Relaxed structures from a DFT study of an O vacancy in amorphous In-Ga-Zn oxide (In:Ga:Zn = 4:1:1)

They can include metastable forms and reference structures, such as a clean host or a free molecule. Learned potentials proposed many of the starting structures, and made any amorphous part.

A periodic cell (Ga12In48O101Zn12, charge +2), relaxed in HSE06:
173
Lattice="13.1759 0 0 0 13.1759 0 0 0 13.1759" pbc="T T T"
In 10.74 12.455 0.101
O 6.67 8.575 0.243
O 2.571 1.436 0.314
O 1.686 6.442 0.385
O 4.022 11.314 0.363
O 1.113 9.278 0.544
O 5.08 0.738 0.697
O 8.997 5.715 0.659
In 7.122 6.593 0.67
O 11.706 1.169 0.761
O 5.114 5.961 0.784
O 11.886 10.86 0.75
O 12.201 7.428 0.919
O 1.222 12.467 0.924
O 11.961 4.871 0.974
In 10.921 8.992 1.128
O 6.633 11.442 1.078
O 7.773 1.506 1.192
O 0.803 2.972 1.231
O 4.177 3.349 1.311
Ga 0.464 10.878 1.294
O 3.654 8.869 1.449
In 3.233 12.94 1.527
O 9.104 9.775 1.564
O 9.455 12.648 1.698
Ga 2.517 2.682 1.905
In 5.896 2.177 1.97
In 5.147 10.187 1.96
Zn 9.508 1.502 2.089
In 12.144 3.098 2.241
Zn 7.398 12.81 2.203
Ga 12.331 6.11 2.445
In 2.118 8.252 2.61
O 10.073 3.281 2.696
In 4.532 5.047 2.732
In 9.12 5.151 2.711
O 7.468 6.532 2.746
O 6.44 3.94 2.868
O 1.014 10.452 3.048
O 3.114 1.294 3.119
In 9.691 11.067 3.134
O 2.595 4.024 3.247
O 10.654 6.543 3.192
O 0.593 7.067 3.197
O 11.17 9.52 3.24
O 4.036 11.675 3.187
O 6.281 0.767 3.574
O 12.846 4.609 3.639
O 3.501 6.695 3.691
O 5.872 9.078 3.663
O 12.448 1.719 3.767
O 7.877 11.634 3.931
O 9.475 1.025 4.008
Ga 7.197 7.755 4.011
In 1.558 5.574 4.312
Zn 2.553 10.918 4.331
O 11.303 11.978 4.317
Ga 11.216 0.595 4.509
O 8.52 8.976 4.457
In 12.656 10.375 4.453
In 10.363 8.062 4.555
In 4.63 13.062 4.721
O 8.679 4.569 4.783
Zn 4.341 8.248 4.754
O 2.528 9.008 4.772
In 2.85 2.582 4.881
Zn 9.621 2.854 4.908
In 6.688 3.594 4.877
O 4.671 4.24 4.913
In 7.88 0.207 5.151
In 6.926 10.301 5.314
In 12.953 2.933 5.449
O 12.156 8.52 5.607
O 6.834 6.978 5.67
O 1.218 1.381 5.819
O 1.644 4.044 5.794
O 4.322 1.579 5.927
O 7.79 2.142 5.92
O 3.091 11.929 5.928
O 11.06 1.836 6.006
O 6.211 12.261 5.982
O 5.155 9.429 6.226
O 1.136 6.605 6.287
O 0.437 10.703 6.276
O 12.099 4.543 6.519
O 9.969 7.168 6.514
In 8.391 5.679 6.615
In 1.532 8.665 6.62
O 9.222 12.701 6.633
In 12.22 6.71 6.663
In 4.736 5.066 6.779
O 6.688 4.387 6.913
In 1.477 12.933 7.056
O 7.802 9.649 7.234
Zn 12.154 9.86 7.336
Zn 3.931 10.607 7.291
Zn 1.488 4.908 7.531
In 6.232 8.074 7.481
O 4.509 6.875 7.567
O 10.314 9.935 7.568
Ga 4.081 1.884 7.747
In 10.51 0.864 7.8
Ga 9.218 8.441 7.788
Ga 9.075 11.316 7.843
In 7.536 2.735 7.943
O 9.375 4.264 7.876
Zn 6.111 12.685 7.885
O 3.76 3.703 7.979
Ga 11.214 4.42 8.113
O 5.837 1.414 8.342
O 7.932 6.952 8.333
O 0.084 8.528 8.291
O 2.758 9.209 8.251
O 2.784 0.827 8.448
O 12.516 0.778 8.441
O 11.829 6.113 8.617
O 4.659 11.67 8.746
O 1.127 11.805 8.81
O 8.974 1.572 9.046
O 7.625 11.846 8.995
O 10.335 12.211 9.044
O 1.147 3.747 9.088
O 2.066 6.182 9.152
O 11.337 3.165 9.418
In 3.66 7.574 9.382
O 5.594 8.714 9.443
Zn 6.092 10.673 9.62
O 9.341 8.482 9.713
In 1.107 9.852 9.723
In 0.049 2.242 9.842
O 7.351 3.657 9.83
In 0.157 6.744 9.848
In 2.975 4.265 9.965
In 12.409 12.484 9.951
In 2.833 12.605 10.039
In 9.403 3.581 10.159
Ga 8.553 6.831 10.152
Zn 5.743 1.393 10.286
O 12.309 10.492 10.434
In 8.918 12.967 10.431
O 4.579 2.992 10.632
O 4.414 5.792 10.623
O 9.717 5.586 10.809
In 10.53 9.668 10.908
O 0.79 0.47 10.961
O 2.471 10.785 11.001
In 6.075 4.618 11.056
O 0.887 8.229 11.117
O 4.386 0.28 11.188
O 7.091 6.619 11.348
O 10.897 0.239 11.41
O 7.233 0.6 11.5
In 5.878 8.408 11.502
O 6.375 10.567 11.557
O 3.812 8.116 11.665
O 12.692 6.064 11.763
O 12.873 2.813 11.877
O 9.376 11.199 11.899
O 9.34 2.707 12.051
O 2.534 4.273 12.063
Zn 11.11 2.084 12.275
O 10.274 8.269 12.4
In 5.581 12.349 12.513
Ga 7.723 2.076 12.613
In 4.167 2.351 12.558
In 3.521 6.148 12.636
O 6.328 3.259 12.654
In 10.709 6.127 12.663
In 2.915 9.738 12.713
Ga 0.44 7.63 12.842
In 0.575 4.519 12.881
In 0.574 1.089 13.033
In 7.947 10.229 13.132

A periodic cell (Ga12In48O101Zn12, charge +2), relaxed in r2SCAN:
173
Lattice="13.1759 0 0 0 13.1759 0 0 0 13.1759" pbc="T T T"
In 8.017 10.469 0.111
O 5.842 5.701 0.179
In 10.769 12.464 0.186
O 1.618 6.616 0.261
O 2.607 1.508 0.39
O 3.957 11.046 0.399
In 7.522 7.122 0.547
O 9.14 5.814 0.627
O 6.252 8.841 0.572
O 5.024 0.677 0.709
O 11.829 1.11 0.746
O 8.981 8.754 0.714
O 1.217 9.269 0.727
O 12.006 10.848 0.656
O 1.315 12.38 0.79
O 12.033 4.797 0.904
In 10.992 9.017 1.038
O 7.981 1.207 1.127
O 12.236 7.362 1.086
O 6.545 11.522 1.152
O 0.923 3.081 1.318
O 4.357 3.407 1.46
Ga 0.489 10.901 1.456
O 9.288 11.7 1.452
In 3.244 12.906 1.521
O 3.867 6.602 1.784
In 6.02 2.091 1.869
Ga 2.638 2.785 2.02
In 5.11 10.079 1.994
In 2.13 7.727 2.101
In 12.173 2.949 2.154
Zn 7.546 12.751 2.276
In 5.272 5.199 2.355
Ga 12.349 6.008 2.43
Zn 8.98 2.157 2.467
In 8.916 5.164 2.584
O 7.314 3.576 2.688
O 7.176 6.507 2.661
O 10.215 3.51 2.795
O 3.117 1.218 3.096
O 3.297 9.158 3.13
O 11.085 9.454 3.108
O 4.152 11.755 3.118
O 0.716 6.797 3.236
O 0.85 10.768 3.25
O 10.672 6.305 3.322
In 9.547 10.844 3.38
O 2.554 3.892 3.539
O 9.244 0.675 3.638
O 6.308 0.834 3.568
O 12.278 1.593 3.698
O 12.647 4.502 3.674
O 5.939 9.063 3.728
Zn 2.626 10.833 4.042
O 7.726 11.558 3.975
Ga 7.187 7.709 4.054
O 8.597 8.895 4.301
O 11.097 11.893 4.283
Ga 10.937 0.526 4.36
O 5.313 4.621 4.381
In 1.352 5.3 4.522
In 10.435 7.96 4.521
Zn 10.783 4.519 4.597
Zn 4.283 8.337 4.633
In 12.549 10.457 4.648
In 4.616 13.137 4.645
In 7.056 3.581 4.833
O 8.792 4.906 4.806
In 2.541 2.262 4.873
In 7.816 0.266 5.161
O 3.383 6.74 5.302
O 12.239 8.502 5.391
In 6.745 10.343 5.361
O 1.049 0.989 5.592
In 12.732 2.484 5.606
O 4.27 1.685 5.843
O 6.779 7.058 5.75
O 3.028 11.734 5.77
O 1.305 3.636 5.902
O 10.977 1.456 5.969
O 6.096 12.324 5.99
O 7.709 2.102 6.078
O 5.006 9.417 6.246
O 11.705 4.274 6.3
In 4.822 5.352 6.306
O 0.98 6.185 6.519
O 13.166 11.143 6.485
O 10.017 7.217 6.565
O 9.093 12.665 6.603
In 8.347 5.775 6.705
O 6.646 4.464 6.878
In 12.305 7.159 6.914
In 1.396 12.698 6.914
In 2.52 7.435 7.131
O 7.748 9.682 7.191
Zn 3.851 10.658 7.268
O 10.298 9.981 7.404
Zn 1.569 4.468 7.57
In 6.178 8.166 7.586
Ga 4.049 2.08 7.655
O 3.682 3.951 7.719
In 10.388 0.831 7.795
O 4.56 6.84 7.823
Ga 9.242 8.506 7.76
Zn 12.153 10.191 7.793
Ga 8.996 11.3 7.793
Zn 6.063 12.842 7.862
In 7.478 2.879 8.037
O 9.271 4.377 8.024
Ga 11.136 4.443 8.023
O 2.732 0.995 8.3
O 2.865 9.131 8.283
O 5.757 1.558 8.367
O 7.93 7.093 8.391
O 0.043 8.458 8.356
O 12.448 0.938 8.487
O 11.936 6.014 8.575
O 4.603 11.777 8.686
O 1.224 11.889 8.806
O 7.564 11.909 8.949
O 10.3 12.198 9.003
O 8.94 1.639 9.112
O 2.213 6.405 9.168
O 1.277 3.895 9.35
O 11.366 3.316 9.453
In 1.244 9.88 9.523
O 5.617 8.882 9.561
Zn 6.043 10.828 9.621
O 9.525 8.562 9.67
In 0.239 6.787 9.839
In 3.843 7.659 9.755
In 0.055 2.354 9.873
O 12.337 10.542 9.905
In 12.472 12.604 9.925
In 2.877 12.79 9.907
O 7.342 3.782 10.046
In 3.201 4.439 9.986
In 9.423 3.667 10.214
Ga 8.629 7.003 10.18
Zn 5.795 1.478 10.318
In 8.925 12.922 10.42
O 4.688 3.106 10.683
O 4.558 5.895 10.782
O 2.631 10.87 10.78
O 0.886 0.526 10.932
O 9.733 5.702 10.862
In 10.696 9.754 10.862
O 1.052 8.411 11.14
O 4.39 0.359 11.206
O 10.956 0.228 11.432
O 7.255 0.549 11.457
In 6.195 4.681 11.496
O 7.34 7.174 11.491
O 6.503 10.738 11.562
O 12.819 6.036 11.702
In 5.906 8.706 11.682
O 9.475 11.178 11.844
O 12.933 2.822 11.936
O 3.868 8.209 11.897
O 9.406 2.746 12.119
O 2.715 4.327 12.183
O 11.419 8.326 12.159
Zn 11.162 2.069 12.281
In 2.634 9.835 12.475
Ga 7.847 1.918 12.598
In 4.167 2.357 12.559
In 10.861 6.069 12.649
In 5.512 12.32 12.553
Ga 0.211 7.719 12.708
O 6.354 2.946 12.823
In 0.712 4.543 12.901
In 3.695 6.18 12.871
In 0.663 1.077 13.012

A periodic cell (Ga12In48O101Zn12, charge +2), relaxed in HSE06:
173
Lattice="13.1759 0 0 0 13.1759 0 0 0 13.1759" pbc="T T T"
O 5.861 5.698 0.146
In 8.021 10.478 0.11
In 10.787 12.453 0.199
O 1.633 6.628 0.254
O 2.593 1.52 0.391
O 3.955 11.042 0.401
In 7.529 7.141 0.539
O 9.163 5.863 0.633
O 6.234 8.835 0.573
O 5.008 0.669 0.715
O 1.255 9.279 0.721
O 12.009 10.836 0.663
O 11.84 1.103 0.75
O 8.966 8.79 0.773
O 1.309 12.391 0.811
O 12.043 4.83 0.896
In 10.984 9.012 1.042
O 7.964 1.22 1.132
O 12.27 7.403 1.093
O 6.548 11.513 1.149
O 0.924 3.106 1.327
Ga 0.5 10.891 1.45
O 9.293 11.716 1.448
O 4.367 3.397 1.476
In 3.228 12.914 1.528
O 3.876 6.571 1.761
In 6.019 2.084 1.874
Ga 2.637 2.792 2.028
In 5.114 10.079 1.992
In 2.154 7.712 2.092
In 12.185 2.974 2.167
In 5.291 5.197 2.343
Zn 7.542 12.749 2.279
Ga 12.355 6.035 2.42
Zn 8.968 2.17 2.478
In 8.935 5.184 2.571
O 7.317 3.578 2.686
O 7.187 6.512 2.652
O 10.216 3.528 2.758
O 3.087 1.218 3.089
O 3.321 9.138 3.116
O 11.075 9.456 3.107
O 4.137 11.759 3.109
O 0.753 6.776 3.221
O 0.842 10.75 3.246
O 10.678 6.328 3.311
In 9.546 10.838 3.362
O 6.298 0.812 3.551
O 2.541 3.875 3.561
O 9.239 0.701 3.658
O 12.252 1.634 3.723
O 12.631 4.534 3.659
O 5.96 9.079 3.729
Ga 7.202 7.716 4.046
Zn 2.623 10.812 4.022
O 7.749 11.559 3.989
O 11.096 11.892 4.247
O 8.612 8.893 4.298
Ga 10.935 0.52 4.356
O 5.339 4.646 4.372
In 1.316 5.268 4.516
In 10.439 7.963 4.521
Zn 10.792 4.515 4.589
Zn 4.311 8.338 4.636
In 12.54 10.463 4.637
In 4.619 13.124 4.636
In 7.08 3.623 4.825
O 8.806 4.928 4.798
In 2.513 2.24 4.871
In 7.808 0.278 5.158
O 3.432 6.748 5.329
O 12.238 8.508 5.375
In 6.761 10.346 5.364
O 1.05 0.968 5.62
In 12.723 2.432 5.659
O 6.811 7.073 5.748
O 4.234 1.65 5.826
O 3.028 11.692 5.766
O 1.273 3.615 5.897
O 11.007 1.363 6
O 6.092 12.323 5.973
O 7.677 2.12 6.055
O 11.672 4.194 6.303
In 4.835 5.344 6.303
O 5.037 9.412 6.253
O 0.999 6.194 6.499
O 13.157 11.143 6.467
O 10.034 7.229 6.565
O 9.041 12.681 6.626
In 8.361 5.794 6.704
O 6.665 4.482 6.87
In 12.344 7.203 6.914
In 1.423 12.649 6.893
In 2.555 7.405 7.135
O 7.753 9.686 7.187
Zn 3.86 10.626 7.271
O 10.289 10.005 7.398
Ga 4.05 2.065 7.638
Zn 1.592 4.45 7.558
In 6.192 8.16 7.585
O 3.692 3.936 7.689
Ga 9.256 8.517 7.749
In 10.358 0.818 7.815
O 4.585 6.827 7.831
Zn 12.138 10.234 7.802
Ga 8.976 11.303 7.797
Zn 6.057 12.829 7.855
In 7.476 2.888 8.022
O 9.27 4.401 8.023
Ga 11.133 4.459 8.021
O 2.763 0.956 8.289
O 2.851 9.098 8.288
O 5.761 1.558 8.357
O 7.943 7.114 8.39
O 0.015 8.484 8.381
O 11.995 6.009 8.532
O 12.386 0.967 8.559
O 4.603 11.758 8.684
O 1.217 11.887 8.795
O 7.553 11.902 8.96
O 10.271 12.201 9.012
O 8.928 1.66 9.1
O 2.21 6.393 9.175
O 1.309 3.834 9.33
O 11.355 3.377 9.484
In 1.236 9.884 9.524
O 9.571 8.557 9.648
O 5.614 8.868 9.561
Zn 6.04 10.817 9.628
In 3.861 7.632 9.745
In 0.241 6.808 9.839
In 0.018 2.381 9.902
O 12.326 10.57 9.922
In 2.88 12.776 9.894
O 7.329 3.796 10.037
In 3.179 4.423 10.011
In 12.472 12.62 9.95
In 9.405 3.681 10.212
Ga 8.64 7.032 10.18
Zn 5.781 1.46 10.31
In 8.916 12.906 10.43
O 4.658 3.084 10.703
O 4.552 5.87 10.779
O 2.589 10.882 10.791
O 0.864 0.535 10.944
O 9.717 5.711 10.864
In 10.7 9.749 10.866
O 1.023 8.42 11.138
O 4.388 0.334 11.207
O 10.933 0.206 11.46
O 7.266 0.548 11.451
In 6.161 4.631 11.492
O 7.392 7.28 11.508
O 6.483 10.743 11.576
O 12.823 6.049 11.696
In 5.9 8.718 11.687
O 9.468 11.152 11.84
O 3.869 8.204 11.873
O 12.922 2.828 11.956
O 9.392 2.744 12.104
O 2.696 4.348 12.183
O 11.381 8.317 12.17
Zn 11.146 2.057 12.298
In 2.652 9.83 12.465
Ga 7.843 1.91 12.597
In 4.17 2.317 12.57
In 10.864 6.081 12.628
In 5.492 12.306 12.57
Ga 0.223 7.717 12.713
O 6.337 2.92 12.813
In 0.706 4.552 12.906
In 3.7 6.174 12.861
In 0.658 1.078 13.013

A periodic cell (Ga12In48O101Zn12, charge +2), relaxed in r2SCAN:
173
Lattice="13.1759 0 0 0 13.1759 0 0 0 13.1759" pbc="T T T"
O 5.472 5.902 0
In 7.995 10.343 0.102
In 10.675 12.435 0.074
O 1.644 6.731 0.247
O 0.994 9.489 0.171
O 3.994 11.297 0.212
O 2.573 1.508 0.351
O 6.304 8.779 0.378
O 9.038 5.646 0.581
In 7.379 6.958 0.592
O 8.957 8.621 0.661
O 5.072 0.73 0.801
O 11.748 1.01 0.795
O 11.757 10.834 0.864
O 1.216 12.464 0.874
O 12.045 5.075 1.054
O 6.503 11.407 1.12
O 7.971 1.183 1.203
Ga 0.37 10.909 1.192
O 0.92 3.177 1.324
O 3.455 8.738 1.278
In 10.865 8.881 1.329
O 9.191 11.807 1.397
O 12.655 7.824 1.452
In 3.235 12.834 1.49
O 4.282 3.41 1.671
In 5.069 9.936 1.813
In 6.1 2.219 1.968
Ga 2.556 2.619 1.987
In 1.651 8.185 2.09
Zn 7.391 12.665 2.23
In 12.303 3.204 2.34
Zn 9.167 1.976 2.505
In 9.091 5.146 2.639
Ga 12.334 6.254 2.56
O 7.296 6.377 2.671
O 7.621 3.379 2.855
O 10.335 3.415 2.872
O 10.537 6.797 2.945
O 1.002 10.235 2.862
O 2.901 1.075 3.07
O 0.965 6.565 3.115
O 4.05 11.571 3.111
In 4.268 4.746 3.284
O 10.872 9.732 3.314
In 9.997 11.656 3.326
O 6.328 0.747 3.571
O 2.394 3.76 3.572
O 5.735 8.91 3.616
O 12.974 1.787 3.693
O 9.807 0.634 3.773
O 12.401 4.79 3.907
O 7.981 11.609 3.933
Ga 7.038 7.58 3.989
Zn 2.692 10.643 4.194
O 11.796 12.122 4.33
O 8.334 8.807 4.434
In 12.702 10.208 4.355
Ga 11.671 0.781 4.509
In 1.209 5.217 4.624
In 10.249 8.098 4.559
In 4.606 13.069 4.649
In 1.866 1.931 4.723
O 3.868 6.192 4.684
O 2.555 8.808 4.711
O 5.313 3.819 4.757
In 7.334 3.526 4.913
O 9.083 4.821 4.921
Zn 4.34 8.118 4.858
Zn 10.895 3.954 5.022
In 7.943 0.24 5.088
O 12.266 8.255 5.195
In 6.964 10.281 5.239
O 6.776 6.848 5.701
O 3.714 1.437 5.769
O 3.212 11.701 5.835
O 11.165 1.957 5.923
O 6.224 12.302 5.928
O 0.62 0.8 5.99
O 1.34 3.593 6.042
O 0.616 10.53 6.089
O 7.987 2.002 6.162
O 5.267 9.412 6.218
In 4.886 5.159 6.4
O 1.114 6.419 6.4
In 1.6 8.558 6.544
O 9.322 12.616 6.464
O 10.035 7.268 6.567
O 11.878 4.509 6.747
In 8.443 5.772 6.724
In 12.221 6.898 6.796
O 6.796 4.42 6.922
In 1.575 12.454 6.927
In 12.995 2.523 6.987
O 7.955 9.724 7.232
Zn 4.054 10.519 7.285
Ga 3.885 1.936 7.534
Zn 1.815 4.841 7.535
O 4.578 6.85 7.545
In 6.297 8.075 7.499
O 10.509 10.009 7.469
Zn 12.367 10.299 7.484
In 10.246 0.971 7.609
Ga 9.137 11.309 7.747
O 3.724 3.811 7.779
Ga 9.382 8.553 7.843
Zn 6.12 12.807 7.803
In 7.42 2.823 8.059
O 9.25 4.374 8.145
O 0.052 8.534 8.101
O 2.755 9.238 8.215
O 2.706 0.67 8.31
O 5.653 1.508 8.273
Ga 11.054 4.664 8.399
O 8.024 7.101 8.367
O 12.219 1.264 8.513
O 0.428 11.634 8.482
O 11.693 6.35 8.741
O 4.745 11.692 8.701
O 7.666 11.957 8.876
O 10.351 12.336 8.928
O 1.18 3.546 8.991
O 8.908 1.655 9.094
O 2.077 6.12 9.123
In 3.71 7.574 9.314
O 5.658 8.833 9.389
Zn 6.267 10.723 9.548
In 1.023 9.903 9.664
O 11.32 3.553 9.811
In 0.203 6.698 9.83
O 9.528 8.57 9.769
In 12.279 12.635 9.912
In 3.199 12.655 9.925
In 3.05 4.301 9.962
O 7.165 3.544 10.136
In 13.082 2.447 10.153
Ga 8.61 6.982 10.168
Zn 5.86 1.662 10.273
In 9.272 3.589 10.309
In 8.917 12.938 10.399
O 4.445 5.877 10.509
O 12.368 10.655 10.606
O 4.588 3.112 10.767
O 9.664 5.645 10.819
O 2.43 10.972 10.774
O 0.613 0.58 10.954
O 0.917 8.258 10.961
In 10.702 9.637 11.086
O 4.521 0.421 11.205
O 10.773 0.347 11.416
O 7.247 6.963 11.403
O 7.267 0.587 11.498
In 6.038 4.773 11.452
O 3.79 8.265 11.476
In 5.873 8.572 11.499
O 6.491 10.673 11.506
O 12.741 6.019 11.748
O 9.417 11.146 11.834
O 2.553 4.428 12.071
O 9.322 2.817 12.248
O 12.819 2.907 12.172
O 11.355 8.15 12.407
Zn 11.047 2.101 12.486
In 3.523 6.36 12.539
In 2.842 9.827 12.505
In 5.652 12.377 12.532
In 4.238 2.266 12.612
In 10.746 5.98 12.608
Ga 7.787 1.946 12.697
Ga 0.146 7.832 12.672
O 6.316 3.035 12.933
In 0.679 4.687 13
In 0.554 1.077 13.066

A periodic cell (Ga12In48O101Zn12, charge +2), relaxed in HSE06:
173
Lattice="13.1759 0 0 0 13.1759 0 0 0 13.1759" pbc="T T T"
O 1.003 9.496 0.145
In 7.997 10.338 0.099
In 10.675 12.417 0.058
O 1.65 6.756 0.248
O 3.986 11.301 0.219
O 2.554 1.532 0.34
O 6.308 8.774 0.384
O 9.055 5.666 0.585
In 7.397 6.97 0.583
O 8.968 8.64 0.675
O 5.052 0.711 0.808
O 11.755 0.969 0.751
O 11.772 10.832 0.833
O 1.226 12.462 0.864
O 12.049 5.091 1.055
O 6.503 11.391 1.119
O 7.94 1.192 1.206
Ga 0.381 10.906 1.178
O 0.913 3.213 1.341
O 3.443 8.766 1.298
In 10.876 8.906 1.307
O 12.649 7.834 1.439
O 9.192 11.805 1.379
In 3.221 12.835 1.505
O 4.283 3.41 1.735
In 5.075 9.924 1.818
In 6.084 2.212 1.974
Ga 2.543 2.633 1.98
In 1.64 8.173 2.062
Zn 7.376 12.664 2.229
In 12.306 3.236 2.359
Zn 9.134 2.002 2.505
In 9.093 5.16 2.634
Ga 12.332 6.27 2.553
O 7.337 6.41 2.663
O 10.325 3.431 2.842
O 0.988 10.221 2.849
O 7.591 3.386 2.867
O 10.545 6.785 2.973
O 2.848 1.093 3.051
O 0.947 6.59 3.14
O 4.033 11.588 3.122
O 10.87 9.732 3.289
In 9.962 11.632 3.306
In 4.241 4.702 3.361
O 6.309 0.734 3.569
O 2.358 3.767 3.598
O 5.748 8.91 3.614
O 9.757 0.623 3.739
O 12.916 1.804 3.711
O 12.388 4.799 3.905
O 7.971 11.608 3.94
Ga 7.062 7.596 3.991
Zn 2.685 10.642 4.209
In 12.691 10.23 4.333
O 11.748 12.119 4.295
Ga 11.593 0.775 4.449
O 8.353 8.824 4.444
In 1.162 5.22 4.643
In 10.256 8.107 4.55
In 1.884 1.936 4.729
O 3.912 6.178 4.72
In 4.618 13.043 4.671
O 5.308 3.803 4.817
O 2.586 8.816 4.754
In 7.325 3.545 4.919
O 9.067 4.824 4.926
Zn 4.364 8.106 4.864
Zn 10.874 3.978 5.016
In 7.932 0.245 5.083
O 12.242 8.306 5.205
In 6.987 10.279 5.258
O 6.824 6.87 5.704
O 3.721 1.416 5.766
O 11.113 1.893 5.902
O 3.224 11.694 5.857
O 6.233 12.297 5.93
O 0.668 0.796 5.979
O 0.62 10.559 6.049
O 7.941 2.006 6.146
O 1.312 3.584 6.057
O 5.307 9.401 6.226
In 4.884 5.137 6.447
O 1.077 6.425 6.401
In 1.604 8.575 6.546
O 9.289 12.633 6.476
O 10.054 7.278 6.574
O 11.858 4.423 6.743
In 8.454 5.783 6.731
In 12.227 6.988 6.828
In 12.931 2.479 6.891
O 6.811 4.437 6.939
In 1.589 12.455 6.927
O 7.967 9.735 7.24
Zn 4.073 10.495 7.279
Ga 3.897 1.918 7.533
In 6.316 8.065 7.505
O 10.512 10.03 7.47
Zn 12.375 10.329 7.456
In 10.237 0.966 7.616
Zn 1.775 4.811 7.56
O 4.623 6.835 7.568
Ga 9.145 11.319 7.747
O 3.718 3.786 7.782
Ga 9.391 8.568 7.839
Zn 6.15 12.8 7.809
In 7.425 2.83 8.052
O 0.056 8.578 8.064
O 9.254 4.402 8.161
O 2.764 9.222 8.213
O 2.748 0.633 8.316
O 5.668 1.504 8.276
Ga 11.067 4.642 8.389
O 8.043 7.117 8.368
O 12.223 1.29 8.485
O 0.441 11.636 8.471
O 11.778 6.301 8.724
O 4.788 11.664 8.695
O 7.689 11.95 8.895
O 10.357 12.362 8.918
O 8.899 1.669 9.076
O 1.208 3.614 9.109
O 2.106 6.142 9.109
In 3.732 7.57 9.309
O 5.671 8.815 9.397
Zn 6.3 10.7 9.56
In 1.013 9.899 9.659
O 11.302 3.543 9.814
O 9.575 8.559 9.755
In 0.245 6.628 9.863
In 3.265 12.6 9.898
In 12.277 12.635 9.892
In 3.054 4.313 9.986
In 13.072 2.456 10.138
O 7.158 3.55 10.142
Ga 8.628 6.997 10.17
Zn 5.87 1.667 10.272
In 9.262 3.611 10.313
In 8.92 12.948 10.395
O 4.454 5.87 10.51
O 12.357 10.657 10.567
O 4.567 3.096 10.792
O 9.671 5.655 10.829
O 2.437 10.958 10.757
O 0.55 0.59 10.946
O 0.88 8.249 10.934
In 10.714 9.635 11.08
O 4.535 0.391 11.201
O 10.745 0.324 11.408
O 7.288 7.019 11.416
O 7.271 0.58 11.499
In 6.007 4.739 11.463
O 3.796 8.265 11.485
In 5.875 8.562 11.51
O 6.483 10.662 11.522
O 12.744 6.016 11.764
O 9.419 11.117 11.831
O 2.538 4.491 12.073
O 9.312 2.798 12.23
O 12.826 2.902 12.168
O 11.356 8.152 12.399
Zn 11.048 2.083 12.462
In 3.527 6.365 12.54
In 2.854 9.833 12.503
In 5.647 12.355 12.545
In 4.244 2.189 12.598
In 10.75 5.995 12.611
Ga 7.778 1.938 12.694
Ga 0.148 7.836 12.661
O 6.289 3.005 12.932
In 0.546 1.061 13.043
In 0.673 4.681 13
O 5.488 5.917 13.139
